Relaxed structures from a DFT study of C at the asymmetric 52.2° grain boundary (3 -4 0)/(2 -11 10) (Σ75) in fcc Rh

They can include metastable forms and reference structures, such as a clean host or a free molecule. Learned potentials proposed many of the starting structures, and made any amorphous part.

A form of the boundary (C12Rh234), relaxed in r2SCAN:
246
Lattice="9.6897 0 -0.0054 2.2361 11.1804 0.0084 4.974 2.243 30.8679" pbc="T T T"
Rh 3.544 0.265 0.204
Rh 4.288 3.978 0.203
Rh 5.027 7.718 0.198
Rh 2.42 8.24 0.549
Rh 0.931 0.785 0.574
Rh 1.674 4.506 0.573
Rh 8.758 5.038 0.94
Rh 9.505 8.76 0.934
Rh 8.01 1.298 0.953
Rh 5.408 1.824 1.33
Rh 6.15 5.558 1.324
Rh 6.89 9.283 1.326
Rh 2.796 2.35 1.712
Rh 3.531 6.071 1.69
Rh 4.276 9.81 1.697
Rh 9.868 2.867 2.104
Rh 10.62 6.596 2.094
Rh 11.367 10.326 2.091
Rh 8.009 7.128 2.448
Rh 7.254 3.397 2.457
Rh 8.751 10.833 2.451
Rh 5.379 7.644 2.846
Rh 4.667 3.917 2.854
Rh 6.14 11.373 2.864
Rh 1.3 0.725 3.238
Rh 2.048 4.418 3.237
Rh 2.782 8.166 3.211
Rh 8.374 1.209 3.608
Rh 9.128 4.966 3.587
Rh 9.864 8.682 3.597
Rh 5.777 1.739 3.972
Rh 6.534 5.512 3.972
Rh 7.237 9.2 3.99
Rh 4.656 9.75 4.334
Rh 3.174 2.294 4.396
Rh 3.9 5.973 4.353
Rh 10.989 6.503 4.724
Rh 10.255 2.796 4.783
Rh 11.749 10.231 4.781
Rh 7.709 3.315 5.093
Rh 8.383 7.04 5.123
Rh 9.102 10.756 5.088
Rh 5.726 7.536 5.487
Rh 6.529 11.368 5.528
Rh 5.031 3.856 5.551
Rh 3.152 8.065 5.825
Rh 1.706 0.711 5.914
Rh 2.432 4.345 5.914
Rh 8.774 1.11 6.244
Rh 10.299 8.574 6.234
Rh 9.493 4.881 6.347
Rh 7.616 9.081 6.649
C 6.662 3.612 6.723
Rh 6.218 1.658 6.785
Rh 6.898 5.578 6.754
Rh 4.922 9.69 6.9
Rh 4.281 5.863 7.104
Rh 3.626 2.26 7.192
Rh 11.342 6.444 7.464
Rh 10.371 2.646 7.63
Rh 9.564 10.524 7.621
Rh 8.819 7.036 7.786
Rh 12.358 10.642 7.853
C 10.424 4.652 8.101
C 6.347 9.35 8.199
Rh 7.869 3.631 8.325
Rh 6.889 11.241 8.25
Rh 3.596 7.994 8.372
Rh 2.591 4.27 8.685
Rh 6.314 7.476 8.733
Rh 10.845 8.667 8.839
Rh 8.379 1.157 8.879
C 4.441 2.997 8.859
C 4.587 6.433 9.037
Rh 2.281 1.351 9.272
Rh 5.568 4.73 9.362
Rh 4.883 9.959 9.533
Rh 5.958 1.991 9.618
C 7.59 4.906 9.843
Rh 9.565 5.284 9.763
Rh 8.682 10.559 10.01
Rh 8.866 7.935 10.152
Rh 9.899 2.62 10.307
Rh 12.314 11.113 10.437
Rh 3.437 5.92 10.595
Rh 3.771 3.097 10.743
Rh 12.684 8.531 10.732
Rh 6.421 11.612 10.949
Rh 6.753 8.982 11.128
Rh 7.1 6.333 11.154
Rh 7.524 3.609 11.294
Rh 7.905 1.023 11.465
Rh 10.474 9.516 11.581
Rh 10.853 6.883 11.657
Rh 11.26 4.268 11.779
Rh 11.639 1.565 11.937
Rh 4.537 10.098 12.143
Rh 4.891 7.442 12.234
Rh 5.225 4.778 12.317
Rh 5.639 2.111 12.426
Rh 8.286 10.633 12.615
Rh 9.007 5.319 12.804
Rh 8.606 7.955 12.759
Rh 9.389 2.672 12.928
Rh 11.976 11.176 13.107
Rh 12.711 5.877 13.322
Rh 12.354 8.518 13.286
Rh 3.387 3.209 13.46
Rh 6.023 11.741 13.604
Rh 6.399 9.081 13.774
Rh 7.12 3.767 13.938
Rh 6.756 6.404 13.853
Rh 7.509 1.099 14.107
Rh 10.112 9.613 14.261
Rh 10.854 4.305 14.448
Rh 10.488 6.954 14.354
Rh 11.226 1.643 14.603
Rh 13.845 10.172 14.755
Rh 4.896 4.846 14.947
Rh 4.529 7.507 14.887
Rh 5.274 2.198 15.092
Rh 7.889 10.718 15.277
Rh 8.252 8.056 15.402
Rh 8.631 5.394 15.461
Rh 8.994 2.732 15.587
Rh 11.608 11.252 15.772
Rh 11.987 8.604 15.916
Rh 12.354 5.943 15.977
Rh 3.038 3.278 16.108
Rh 5.657 11.807 16.261
Rh 6.029 9.145 16.415
Rh 6.394 6.496 16.509
Rh 6.77 3.837 16.602
Rh 9.374 12.351 16.756
Rh 9.763 9.683 16.925
Rh 10.127 7.046 17.011
Rh 10.484 4.369 17.089
Rh 10.859 1.709 17.259
Rh 13.496 10.241 17.403
Rh 4.171 7.573 17.541
Rh 4.529 4.932 17.577
Rh 4.907 2.274 17.756
Rh 7.493 10.778 17.936
Rh 8.277 5.495 18.105
Rh 7.875 8.131 18.059
Rh 8.597 2.817 18.248
Rh 11.243 11.339 18.438
Rh 11.658 8.672 18.546
Rh 11.992 6.008 18.629
Rh 12.346 3.352 18.72
Rh 5.244 11.885 18.926
Rh 5.623 9.182 19.084
Rh 6.03 6.567 19.206
Rh 6.409 3.934 19.282
Rh 8.977 12.427 19.399
Rh 9.359 9.841 19.569
Rh 10.129 4.468 19.735
Rh 9.783 7.117 19.709
Rh 10.462 1.838 19.914
Rh 4.199 4.919 20.131
Rh 13.112 10.353 20.12
Rh 13.446 7.53 20.269
Rh 4.569 2.337 20.427
Rh 6.984 10.83 20.556
Rh 8.016 5.515 20.711
Rh 8.201 2.891 20.853
C 9.293 8.544 21.02
Rh 7.317 8.166 21.101
Rh 10.925 11.459 21.245
Rh 11.999 3.491 21.33
Rh 11.315 8.72 21.501
Rh 14.602 12.099 21.591
C 12.296 7.017 21.827
Rh 6.038 4.783 22.024
C 12.442 10.453 22.005
Rh 8.503 12.293 21.984
Rh 10.569 5.974 22.131
Rh 14.292 9.18 22.178
Rh 13.287 5.456 22.491
Rh 9.013 9.819 22.538
Rh 9.994 2.209 22.613
C 10.536 4.1 22.664
C 6.458 8.798 22.763
Rh 4.524 2.808 23.01
Rh 8.064 6.414 23.078
Rh 7.319 2.926 23.242
Rh 6.512 10.804 23.233
Rh 5.541 7.006 23.399
Rh 13.256 11.19 23.671
Rh 12.602 7.587 23.76
Rh 11.961 3.76 23.963
Rh 9.984 7.872 24.11
C 10.22 9.838 24.14
Rh 10.665 11.792 24.078
Rh 9.266 4.369 24.214
Rh 7.39 8.569 24.517
Rh 6.584 4.876 24.629
Rh 8.109 12.34 24.62
Rh 14.45 9.105 24.949
Rh 15.177 12.739 24.949
Rh 13.731 5.385 25.039
Rh 10.354 2.082 25.336
Rh 11.852 9.594 25.313
Rh 11.157 5.914 25.377
Rh 8.499 6.41 25.741
Rh 7.781 2.694 25.776
Rh 9.174 10.135 25.77
Rh 5.133 3.219 26.082
Rh 5.893 6.947 26.139
Rh 6.628 10.654 26.08
Rh 12.226 3.7 26.529
Rh 12.983 7.477 26.511
Rh 13.708 11.156 26.467
Rh 9.646 4.25 26.873
Rh 10.349 7.938 26.891
Rh 11.106 11.711 26.892
Rh 7.019 4.768 27.266
Rh 7.755 8.484 27.276
Rh 8.509 12.241 27.256
Rh 14.835 9.032 27.626
Rh 15.583 12.725 27.625
Rh 14.101 5.284 27.652
Rh 10.743 2.077 27.999
Rh 11.504 5.806 28.018
Rh 12.216 9.533 28.01
Rh 8.132 2.617 28.412
Rh 8.874 6.322 28.416
Rh 9.629 10.053 28.406
Rh 5.516 3.124 28.772
Rh 6.263 6.854 28.77
Rh 7.014 10.583 28.76
Rh 12.607 3.64 29.166
Rh 13.352 7.379 29.173
Rh 14.086 11.1 29.152
Rh 9.992 4.167 29.537
Rh 10.733 7.892 29.539
Rh 11.474 11.626 29.534
Rh 7.378 4.69 29.929
Rh 8.125 8.412 29.924
Rh 8.873 12.152 29.911
Rh 14.463 5.21 30.314
Rh 15.209 8.944 30.29
Rh 15.951 12.665 30.289
Rh 11.856 5.732 30.666
Rh 12.595 9.472 30.66
Rh 13.339 13.185 30.66

A form of the boundary (C12Rh234), relaxed in r2SCAN:
246
Lattice="9.6897 0 -0.0037 2.2361 11.1804 -0.0018 4.9149 2.199 30.8647" pbc="T T T"
Rh 3.545 0.263 0.209
Rh 4.287 3.979 0.203
Rh 5.027 7.718 0.2
Rh 0.933 0.784 0.576
Rh 1.674 4.507 0.57
Rh 2.419 8.241 0.552
Rh 8.01 1.299 0.946
Rh 8.758 5.035 0.944
Rh 9.505 8.76 0.934
Rh 5.408 1.827 1.33
Rh 6.149 5.557 1.324
Rh 6.889 9.282 1.33
Rh 2.797 2.349 1.711
Rh 3.529 6.072 1.69
Rh 4.28 9.808 1.709
Rh 9.868 2.866 2.104
Rh 10.62 6.593 2.098
Rh 11.367 10.326 2.089
Rh 8.007 7.127 2.447
Rh 8.75 10.837 2.438
Rh 7.254 3.399 2.454
Rh 4.667 3.919 2.854
Rh 5.378 7.642 2.85
Rh 6.144 11.37 2.871
Rh 1.303 0.725 3.235
Rh 2.048 4.414 3.237
Rh 2.784 8.166 3.217
Rh 8.37 1.212 3.601
Rh 9.127 4.963 3.596
Rh 9.861 8.681 3.591
Rh 5.774 1.735 3.974
Rh 6.53 5.52 3.976
Rh 7.237 9.198 3.984
Rh 3.189 2.291 4.393
Rh 3.899 5.977 4.352
Rh 4.648 9.747 4.354
Rh 10.986 6.504 4.73
Rh 10.259 2.789 4.786
Rh 11.745 10.233 4.779
Rh 7.707 3.318 5.094
Rh 8.378 7.046 5.115
Rh 9.098 10.755 5.062
Rh 5.033 3.865 5.547
Rh 5.722 7.552 5.507
Rh 6.538 11.338 5.563
Rh 3.15 8.09 5.83
Rh 1.722 0.667 5.877
Rh 2.44 4.345 5.91
Rh 8.764 1.1 6.221
Rh 10.284 8.569 6.22
Rh 9.476 4.89 6.359
C 6.66 3.63 6.721
Rh 7.55 9.08 6.653
Rh 6.23 1.666 6.797
Rh 6.883 5.597 6.764
Rh 5.044 9.66 6.961
Rh 4.277 5.898 7.097
Rh 3.666 2.273 7.171
Rh 11.319 6.459 7.468
Rh 10.449 2.674 7.553
Rh 9.447 10.469 7.581
Rh 12.335 10.539 7.732
Rh 8.762 7.081 7.786
C 10.441 4.694 8.102
Rh 6.847 11.166 8.213
Rh 7.852 3.617 8.318
Rh 3.583 8.014 8.368
Rh 2.625 4.307 8.668
Rh 6.25 7.584 8.717
C 10.21 1.066 8.807
Rh 10.807 8.662 8.846
Rh 8.216 1.055 8.876
C 4.418 3.033 8.866
C 4.644 6.474 9.041
Rh 2.419 1.314 9.225
Rh 5.542 4.728 9.332
Rh 4.927 9.874 9.525
Rh 5.886 1.979 9.643
C 7.58 4.864 9.841
Rh 9.549 5.268 9.754
Rh 8.622 10.518 9.999
Rh 8.841 7.904 10.162
Rh 9.858 2.598 10.284
Rh 12.318 11.024 10.463
Rh 3.44 5.899 10.593
Rh 12.661 8.475 10.735
Rh 3.726 3.095 10.764
Rh 6.386 11.566 10.956
Rh 7.067 6.302 11.126
Rh 6.717 8.942 11.105
Rh 7.497 3.565 11.285
Rh 7.853 0.97 11.485
Rh 10.441 9.48 11.578
Rh 10.824 6.842 11.657
Rh 11.231 4.23 11.777
Rh 11.63 1.544 11.965
Rh 4.511 10.063 12.141
Rh 4.868 7.407 12.239
Rh 5.209 4.746 12.315
Rh 5.606 2.079 12.427
Rh 8.252 10.586 12.618
Rh 8.977 5.284 12.793
Rh 8.577 7.922 12.759
Rh 9.362 2.629 12.913
Rh 11.951 11.146 13.107
Rh 12.685 5.842 13.317
Rh 12.324 8.481 13.29
Rh 3.366 3.179 13.467
Rh 5.998 11.7 13.611
Rh 6.731 6.372 13.849
Rh 6.373 9.042 13.776
Rh 7.093 3.733 13.933
Rh 7.48 1.061 14.106
Rh 10.086 9.571 14.266
Rh 10.824 4.268 14.445
Rh 10.461 6.913 14.356
Rh 11.199 1.609 14.604
Rh 13.816 10.131 14.756
Rh 4.872 4.813 14.944
Rh 4.501 7.472 14.887
Rh 5.249 2.162 15.096
Rh 7.864 10.68 15.28
Rh 8.228 8.019 15.407
Rh 8.6 5.357 15.456
Rh 8.965 2.697 15.584
Rh 11.58 11.215 15.767
Rh 11.957 8.564 15.919
Rh 12.328 5.905 15.976
Rh 3.013 3.246 16.107
Rh 5.63 11.768 16.259
Rh 6.005 9.109 16.418
Rh 6.368 6.464 16.507
Rh 6.743 3.806 16.598
Rh 9.349 12.315 16.757
Rh 9.736 9.643 16.93
Rh 10.098 7.005 17.014
Rh 10.456 4.335 17.087
Rh 10.83 1.676 17.252
Rh 13.463 10.198 17.396
Rh 4.144 7.534 17.546
Rh 4.505 4.896 17.574
Rh 4.878 2.231 17.756
Rh 7.467 10.748 17.95
Rh 8.252 5.455 18.104
Rh 7.852 8.093 18.07
Rh 8.577 2.791 18.245
Rh 11.223 11.297 18.436
Rh 11.62 8.631 18.548
Rh 11.961 5.97 18.624
Rh 12.318 3.314 18.722
Rh 5.199 11.833 18.898
Rh 5.597 9.146 19.086
Rh 6.005 6.535 19.207
Rh 6.387 3.897 19.285
Rh 8.975 12.407 19.378
Rh 9.332 9.812 19.578
Rh 9.762 7.074 19.737
Rh 10.112 4.435 19.758
Rh 10.443 1.811 19.907
Rh 4.168 4.902 20.128
Rh 13.103 10.281 20.099
Rh 13.389 7.478 20.27
Rh 4.511 2.353 20.4
Rh 6.971 10.779 20.58
Rh 7.987 5.472 20.701
Rh 8.207 2.859 20.864
C 9.249 8.513 21.022
Rh 7.28 8.108 21.109
Rh 10.943 11.398 21.22
Rh 11.902 3.503 21.339
Rh 11.287 8.648 21.531
Rh 14.41 12.063 21.638
C 12.185 6.902 21.822
Rh 6.022 4.715 22.017
C 12.41 10.344 21.997
Rh 8.613 12.321 21.987
Rh 10.579 5.793 22.146
C 6.618 12.311 22.056
Rh 14.204 9.07 22.195
Rh 13.246 5.363 22.496
Rh 8.976 9.759 22.545
Rh 9.982 2.211 22.65
C 6.388 8.683 22.762
Rh 4.494 2.837 23.131
Rh 8.067 6.295 23.077
Rh 7.382 2.907 23.282
Rh 6.38 10.703 23.31
Rh 5.51 6.918 23.396
Rh 13.163 11.104 23.693
Rh 12.552 7.479 23.766
Rh 11.785 3.717 23.902
Rh 9.946 7.78 24.099
C 10.169 9.747 24.142
Rh 10.599 11.711 24.066
Rh 9.279 4.297 24.21
Rh 7.353 8.486 24.504
Rh 6.545 4.808 24.643
Rh 8.065 12.277 24.642
Rh 13.679 5.287 25.034
Rh 14.389 9.031 24.953
Rh 15.107 12.71 24.987
Rh 10.29 2.039 25.3
Rh 11.796 9.511 25.316
Rh 11.107 5.824 25.356
Rh 8.451 6.331 25.748
Rh 7.731 2.622 25.801
Rh 9.122 10.059 25.769
Rh 5.084 3.144 26.084
Rh 5.843 6.873 26.133
Rh 6.57 10.588 26.077
Rh 12.181 3.63 26.51
Rh 12.93 7.4 26.511
Rh 13.64 11.086 26.47
Rh 9.592 4.179 26.879
Rh 10.299 7.857 26.887
Rh 11.055 11.642 26.889
Rh 6.968 4.696 27.272
Rh 7.702 8.414 27.267
Rh 8.459 12.164 27.262
Rh 14.045 5.211 27.646
Rh 14.781 8.963 27.627
Rh 15.526 12.652 27.628
Rh 10.685 2.007 27.992
Rh 11.45 5.735 28.013
Rh 12.162 9.458 28.009
Rh 8.079 2.54 28.425
Rh 8.822 6.25 28.416
Rh 9.575 9.978 28.409
Rh 5.462 3.05 28.774
Rh 6.209 6.784 28.765
Rh 6.961 10.51 28.76
Rh 12.549 3.569 29.155
Rh 13.3 7.305 29.173
Rh 14.032 11.028 29.152
Rh 9.939 4.094 29.533
Rh 10.679 7.82 29.539
Rh 11.421 11.55 29.533
Rh 7.324 4.617 29.929
Rh 8.071 8.342 29.92
Rh 8.819 12.078 29.917
Rh 14.41 5.136 30.311
Rh 15.155 8.87 30.293
Rh 15.896 12.593 30.287
Rh 11.802 5.659 30.663
Rh 12.542 9.398 30.66
Rh 13.284 13.114 30.654

A form of the boundary (C12Rh234), relaxed in r2SCAN:
246
Lattice="9.6897 0 -0.0042 2.2361 11.1804 0.0083 4.9893 2.3179 30.9063" pbc="T T T"
Rh 3.543 0.264 0.201
Rh 4.288 3.981 0.202
Rh 5.026 7.718 0.198
Rh 0.93 0.784 0.569
Rh 1.674 4.507 0.569
Rh 2.42 8.241 0.553
Rh 8.758 5.036 0.94
Rh 9.505 8.76 0.941
Rh 8.01 1.299 0.956
Rh 5.409 1.826 1.33
Rh 6.149 5.557 1.326
Rh 6.891 9.282 1.325
Rh 2.794 2.351 1.697
Rh 3.53 6.073 1.692
Rh 4.275 9.809 1.696
Rh 9.868 2.868 2.101
Rh 10.619 6.596 2.097
Rh 11.366 10.328 2.097
Rh 8.008 7.124 2.448
Rh 7.255 3.399 2.462
Rh 8.752 10.835 2.455
Rh 5.379 7.642 2.849
Rh 4.667 3.919 2.854
Rh 6.139 11.371 2.856
Rh 1.297 0.725 3.229
Rh 2.046 4.42 3.229
Rh 2.78 8.167 3.219
Rh 8.374 1.216 3.615
Rh 9.126 4.965 3.592
Rh 9.861 8.681 3.598
Rh 5.78 1.742 3.973
Rh 6.533 5.512 3.979
Rh 7.24 9.198 3.986
Rh 4.656 9.743 4.333
Rh 3.171 2.293 4.364
Rh 3.902 5.975 4.359
Rh 10.991 6.504 4.731
Rh 10.247 2.8 4.784
Rh 11.751 10.235 4.788
Rh 7.701 3.326 5.115
Rh 8.385 7.041 5.129
Rh 9.107 10.758 5.094
Rh 5.727 7.536 5.496
Rh 6.528 11.351 5.498
Rh 5.034 3.856 5.558
Rh 3.156 8.069 5.836
Rh 1.692 0.698 5.894
Rh 2.433 4.348 5.898
Rh 10.304 8.576 6.239
Rh 8.771 1.116 6.253
Rh 9.5 4.889 6.357
Rh 7.621 9.09 6.643
Rh 6.218 1.675 6.789
C 6.653 3.621 6.764
Rh 6.905 5.585 6.772
Rh 4.921 9.694 6.908
Rh 3.561 2.215 7.054
Rh 4.29 5.843 7.122
Rh 11.358 6.441 7.486
Rh 10.364 2.666 7.634
Rh 9.569 10.533 7.628
Rh 8.831 7.047 7.792
Rh 12.387 10.695 7.898
C 10.477 4.65 8.109
C 6.354 9.372 8.205
Rh 6.902 11.248 8.237
Rh 7.865 3.645 8.364
Rh 3.622 7.992 8.389
Rh 2.664 4.245 8.659
Rh 6.347 7.512 8.748
Rh 10.871 8.686 8.837
Rh 8.357 1.172 8.905
C 4.029 2.444 8.956
C 4.609 6.42 9.024
Rh 2.327 1.387 9.247
Rh 5.686 4.841 9.474
Rh 4.884 9.975 9.546
Rh 5.882 2.051 9.602
Rh 9.616 5.313 9.761
C 7.659 4.966 9.881
Rh 8.693 10.6 10.024
Rh 8.877 7.981 10.151
Rh 9.904 2.639 10.321
Rh 12.313 11.141 10.474
Rh 3.447 5.934 10.596
Rh 12.692 8.559 10.746
Rh 3.786 3.196 10.805
Rh 6.43 11.644 10.986
Rh 6.764 9.023 11.143
Rh 7.137 6.397 11.214
Rh 7.54 3.65 11.31
Rh 7.904 1.062 11.484
Rh 10.478 9.547 11.599
Rh 10.864 6.915 11.667
Rh 11.256 4.302 11.803
Rh 11.633 1.594 11.973
Rh 4.544 10.135 12.154
Rh 5.247 4.817 12.329
Rh 4.896 7.479 12.253
Rh 5.652 2.151 12.443
Rh 8.296 10.673 12.635
Rh 9.021 5.356 12.834
Rh 8.617 7.993 12.77
Rh 9.397 2.711 12.948
Rh 11.982 11.216 13.125
Rh 12.721 5.912 13.338
Rh 12.362 8.553 13.3
Rh 3.397 3.243 13.476
Rh 6.03 11.775 13.623
Rh 6.403 9.115 13.79
Rh 6.762 6.443 13.883
Rh 7.128 3.805 13.96
Rh 7.517 1.135 14.127
Rh 10.124 9.651 14.281
Rh 10.498 6.992 14.372
Rh 10.863 4.343 14.473
Rh 11.235 1.682 14.629
Rh 13.849 10.208 14.775
Rh 4.535 7.544 14.907
Rh 4.905 4.883 14.969
Rh 5.282 2.231 15.108
Rh 7.899 10.753 15.295
Rh 8.262 8.093 15.418
Rh 8.64 5.431 15.484
Rh 9.003 2.771 15.608
Rh 11.619 11.293 15.794
Rh 11.997 8.641 15.934
Rh 12.367 5.98 15.995
Rh 3.052 3.316 16.127
Rh 5.667 11.842 16.273
Rh 6.038 9.181 16.429
Rh 6.404 6.532 16.531
Rh 6.777 3.873 16.621
Rh 9.385 12.389 16.775
Rh 9.774 9.719 16.943
Rh 10.14 7.082 17.02
Rh 10.499 4.409 17.113
Rh 10.872 1.749 17.28
Rh 13.505 10.281 17.426
Rh 4.54 4.971 17.602
Rh 4.181 7.612 17.564
Rh 4.92 2.308 17.777
Rh 7.505 10.813 17.955
Rh 8.285 5.531 18.132
Rh 7.881 8.168 18.068
Rh 8.606 2.852 18.267
Rh 11.25 11.373 18.459
Rh 12.005 6.045 18.649
Rh 11.655 8.707 18.574
Rh 12.358 3.389 18.749
Rh 5.268 11.93 18.929
Rh 5.646 9.222 19.099
Rh 6.038 6.609 19.236
Rh 6.423 3.977 19.303
Rh 8.997 12.462 19.418
Rh 9.362 9.874 19.593
Rh 9.765 7.127 19.688
Rh 10.137 4.501 19.76
Rh 10.472 1.88 19.917
Rh 13.115 10.328 20.097
Rh 4.21 4.965 20.156
Rh 13.455 7.59 20.307
Rh 4.589 2.383 20.428
Rh 6.998 10.885 20.581
Rh 8.025 5.543 20.752
Rh 8.209 2.924 20.878
C 9.243 8.558 21.022
Rh 7.286 8.211 21.141
Rh 11.02 11.473 21.3
Rh 12.017 3.549 21.356
Rh 11.215 8.683 21.428
Rh 14.575 12.137 21.656
C 12.293 7.104 21.879
C 12.873 11.08 21.947
Rh 8.545 12.352 21.997
Rh 6.031 4.838 22.066
Rh 10.555 6.012 22.154
Rh 14.237 9.279 22.244
Rh 13.28 5.532 22.513
Rh 9.037 9.879 22.539
Rh 10 2.276 22.665
C 10.548 4.152 22.697
C 6.425 8.874 22.794
Rh 4.515 2.829 23.004
Rh 8.071 6.477 23.11
Rh 7.333 2.992 23.274
Rh 6.538 10.858 23.268
Rh 5.543 7.083 23.417
Rh 12.612 7.681 23.78
Rh 13.341 11.309 23.848
Rh 11.981 3.83 23.994
Rh 9.997 7.939 24.13
C 10.249 9.903 24.139
Rh 10.684 11.849 24.113
Rh 9.281 4.434 24.259
Rh 7.402 8.636 24.545
Rh 8.131 12.408 24.649
Rh 6.598 4.948 24.664
Rh 14.469 9.176 25.004
Rh 15.21 12.826 25.008
Rh 13.746 5.455 25.066
Rh 11.868 9.668 25.344
Rh 10.374 2.173 25.405
Rh 11.175 5.988 25.406
Rh 7.795 2.766 25.809
Rh 8.517 6.483 25.773
Rh 9.2 10.198 25.787
Rh 5.151 3.289 26.114
Rh 6.655 10.724 26.118
Rh 5.911 7.02 26.172
Rh 13 7.549 26.544
Rh 13.731 11.231 26.538
Rh 12.246 3.781 26.569
Rh 9.662 4.326 26.916
Rh 10.369 8.012 26.924
Rh 11.121 11.782 26.929
Rh 7.041 4.843 27.304
Rh 7.776 8.559 27.31
Rh 8.528 12.308 27.288
Rh 14.121 5.357 27.684
Rh 14.856 9.104 27.673
Rh 15.605 12.799 27.673
Rh 10.763 2.153 28.047
Rh 12.235 9.605 28.049
Rh 11.523 5.882 28.053
Rh 8.15 2.689 28.448
Rh 9.647 10.125 28.44
Rh 8.894 6.4 28.454
Rh 5.536 3.196 28.806
Rh 6.283 6.928 28.806
Rh 7.034 10.656 28.801
Rh 12.627 3.715 29.207
Rh 13.371 7.451 29.21
Rh 14.108 11.173 29.206
Rh 10.011 4.242 29.578
Rh 10.753 7.967 29.576
Rh 11.493 11.698 29.572
Rh 8.892 12.225 29.947
Rh 7.397 4.764 29.961
Rh 8.144 8.488 29.962
Rh 14.482 5.283 30.349
Rh 15.228 9.017 30.333
Rh 15.972 12.74 30.334
Rh 11.875 5.806 30.705
Rh 12.614 9.543 30.701
Rh 13.359 13.261 30.702
